Relaxed structures: AgMg(110) on Al-ended Ti2AlC(0001) (211 MAX structure)

The metal film is strained to fit the substrate, and the learned potential PET-MAD placed it. DFT then relaxed the substrate's upper half and the film's two nearest planes, with the rest of the film rigid.

The strained film alone (24 Ag and 24 Mg atoms), relaxed in r2SCAN+rVV10:
48
Lattice="1.5247 7.9226 0 -10.673 2.6409 0 0 0 31.8833" pbc="T T F"
Mg 0.427 2.363 19.19
Mg -4.913 3.677 19.191
Mg -2.616 5.87 19.194
Mg -7.944 7.204 19.193
Mg -0.326 8.083 19.198
Mg -5.676 9.39 19.199
Ag -2.248 3.019 19.427
Ag -7.578 4.338 19.425
Ag 0.059 5.222 19.44
Ag -5.283 6.529 19.409
Ag -2.997 8.749 19.42
Ag -8.334 10.067 19.38
Ag -0.715 1.264 21.627
Ag -6.055 2.581 21.622
Ag -3.769 4.781 21.625
Ag -9.104 6.105 21.618
Ag -1.48 6.981 21.622
Ag -6.818 8.301 21.635
Mg -3.386 1.919 21.706
Mg -8.723 3.24 21.694
Mg -1.101 4.122 21.706
Mg -6.437 5.443 21.703
Mg 1.184 6.325 21.71
Mg -4.147 7.645 21.702
Mg 0.42 2.367 24.026
Ag -2.249 3.027 24.026
Mg -4.917 3.688 24.026
Ag -7.585 4.348 24.026
Ag 0.039 5.228 24.026
Mg -2.63 5.888 24.026
Ag -5.298 6.548 24.026
Mg -7.966 7.209 24.026
Mg -0.343 8.089 24.026
Ag -3.011 8.749 24.026
Mg -5.679 9.409 24.026
Ag -8.347 10.07 24.026
Ag -0.724 1.267 26.351
Mg -3.392 1.927 26.351
Ag -6.06 2.587 26.351
Mg -8.729 3.247 26.351
Mg -1.105 4.128 26.351
Ag -3.773 4.788 26.351
Mg -6.442 5.448 26.351
Ag -9.11 6.108 26.351
Mg 1.182 6.328 26.351
Ag -1.486 6.989 26.351
Mg -4.154 7.649 26.351
Ag -6.823 8.309 26.351

The substrate's slab alone (22 Al, 22 C and 44 Ti atoms), relaxed in r2SCAN+rVV10:
88
Lattice="1.5247 7.9226 0 -10.673 2.6409 0 0 0 31.8833" pbc="T T F"
Ti -6.099 1.761 5.5
Ti -3.05 1.761 5.5
Ti -0.001 1.761 5.5
Ti -7.624 4.401 5.5
Ti -4.575 4.401 5.5
Ti -1.525 4.401 5.5
Ti -9.149 7.042 5.5
Ti -6.099 7.042 5.5
Ti -3.05 7.042 5.5
Ti -0.001 7.042 5.5
Ti -7.624 9.683 5.5
C -0.001 0 6.618
C -7.624 2.641 6.618
C -4.575 2.641 6.618
C -1.525 2.641 6.618
C -9.149 5.281 6.618
C -6.099 5.281 6.618
C -3.05 5.281 6.618
C -0.001 5.281 6.618
C -7.624 7.922 6.618
C -4.575 7.922 6.618
C -1.525 7.922 6.618
Ti -1.525 0.88 7.792
Ti -9.149 3.52 7.792
Ti -6.1 3.52 7.792
Ti -3.05 3.52 7.792
Ti -0.001 3.52 7.792
Ti -7.624 6.161 7.792
Ti -4.575 6.161 7.792
Ti -1.525 6.161 7.792
Ti -9.149 8.802 7.792
Ti -6.1 8.802 7.792
Ti -3.05 8.802 7.792
Al -6.099 1.761 10.059
Al -3.049 1.761 10.059
Al 0 1.761 10.059
Al -7.624 4.401 10.059
Al -4.574 4.401 10.059
Al -1.525 4.401 10.059
Al -9.148 7.042 10.059
Al -6.099 7.042 10.059
Al -3.049 7.042 10.059
Al 0 7.042 10.059
Al -7.624 9.683 10.059
Ti -1.525 0.88 12.334
Ti -9.148 3.521 12.334
Ti -6.099 3.521 12.334
Ti -3.049 3.521 12.334
Ti 0 3.521 12.334
Ti -7.624 6.162 12.334
Ti -4.574 6.162 12.334
Ti -1.525 6.162 12.334
Ti -9.148 8.803 12.334
Ti -6.099 8.803 12.334
Ti -3.049 8.803 12.334
C 0 0 13.472
C -7.624 2.641 13.472
C -4.574 2.641 13.472
C -1.525 2.641 13.472
C -9.149 5.282 13.472
C -6.099 5.282 13.472
C -3.05 5.282 13.472
C 0 5.282 13.472
C -7.624 7.923 13.472
C -4.575 7.923 13.472
C -1.525 7.923 13.472
Ti -6.099 1.761 14.634
Ti -3.05 1.761 14.634
Ti -0.001 1.761 14.634
Ti -7.624 4.402 14.634
Ti -4.575 4.402 14.634
Ti -1.525 4.402 14.634
Ti -9.149 7.042 14.634
Ti -6.099 7.043 14.634
Ti -3.05 7.043 14.634
Ti -0.001 7.042 14.634
Ti -7.624 9.683 14.634
Al -1.525 0.88 16.864
Al -9.149 3.521 16.864
Al -6.099 3.521 16.864
Al -3.05 3.521 16.864
Al 0 3.521 16.864
Al -7.624 6.162 16.864
Al -4.575 6.162 16.864
Al -1.525 6.162 16.864
Al -9.149 8.803 16.864
Al -6.099 8.803 16.864
Al -3.05 8.803 16.864

The strained film alone (24 Ag and 24 Mg atoms), relaxed in r2SCAN+rVV10:
48
Lattice="1.5247 7.9226 0 -10.673 2.6409 0 0 0 31.8833" pbc="T T F"
Mg 0.456 2.511 18.92
Mg -4.88 3.832 18.92
Mg -2.593 6.033 18.92
Mg -7.93 7.353 18.92
Mg -0.306 8.233 18.92
Mg -5.642 9.554 18.92
Ag -2.212 3.171 19.193
Ag -7.548 4.491 19.193
Ag 0.075 5.371 19.193
Ag -5.261 6.692 19.193
Ag -2.974 8.892 19.193
Ag -8.31 10.213 19.193
Ag -0.692 1.41 21.349
Ag -6.028 2.731 21.349
Ag -3.741 4.931 21.349
Ag -9.077 6.252 21.349
Ag -1.454 7.132 21.349
Ag -6.79 8.453 21.349
Mg -3.358 2.071 21.483
Mg -8.695 3.391 21.483
Mg -1.071 4.271 21.483
Mg -6.408 5.592 21.483
Mg 1.216 6.472 21.483
Mg -4.121 7.792 21.483
Mg 0.452 2.51 23.811
Ag -2.216 3.17 23.811
Mg -4.884 3.83 23.811
Ag -7.552 4.49 23.811
Ag 0.071 5.371 23.811
Mg -2.597 6.031 23.811
Ag -5.265 6.691 23.811
Mg -7.934 7.351 23.811
Mg -0.31 8.231 23.811
Ag -2.978 8.892 23.811
Mg -5.647 9.552 23.811
Ag -8.315 10.212 23.811
Ag -0.691 1.409 26.135
Mg -3.359 2.069 26.135
Ag -6.028 2.73 26.135
Mg -8.696 3.39 26.135
Mg -1.072 4.27 26.135
Ag -3.741 4.93 26.135
Mg -6.409 5.591 26.135
Ag -9.077 6.251 26.135
Mg 1.215 6.471 26.135
Ag -1.454 7.131 26.135
Mg -4.122 7.791 26.135
Ag -6.79 8.451 26.135
